Relaxed structures from a DFT study of the gas-phase reaction Si(CH3)3(OCH3) + SiF(OH)(OSiH3)2 → Si(CH3)3(OSiF(OSiH3)2) + CH3OH; second reactant: a molecular model of a silanol beside a fluoride, surface modeled: silica

They can include metastable forms and fragments. Learned potentials proposed many of the starting structures.

The reactants' complex (4 C, 1 F, 19 H, 4 O and 4 Si atoms, singlet), relaxed in ωB97X-D3(BJ):
32
pbc="F F F"
C 2.732 -0.578 0.506
H 2.837 -0.339 -0.566
H 3.57 -0.124 1.062
H 2.784 -1.67 0.623
O 1.481 -0.129 1.012
Si 1.073 1.499 1.031
C 1.239 2.201 -0.687
H 0.659 1.61 -1.412
H 2.289 2.224 -1.019
H 0.862 3.236 -0.711
C 2.213 2.399 2.204
H 1.929 3.462 2.269
H 3.261 2.359 1.868
H 2.16 1.971 3.217
C -0.684 1.529 1.639
H -1.092 2.552 1.6
H -0.745 1.177 2.681
H -1.329 0.879 1.03
O -0.479 -1.879 0.343
H 0.203 -1.298 0.746
Si -0.691 -1.7 -1.247
F 0.683 -1.937 -2.019
O -1.167 -0.211 -1.674
Si -2.576 0.63 -1.748
H -2.256 2.068 -1.575
H -3.227 0.417 -3.063
H -3.493 0.19 -0.664
O -1.781 -2.789 -1.735
Si -2.457 -4.135 -1.067
H -3.356 -3.752 0.05
H -1.401 -5.051 -0.568
H -3.242 -4.808 -2.129
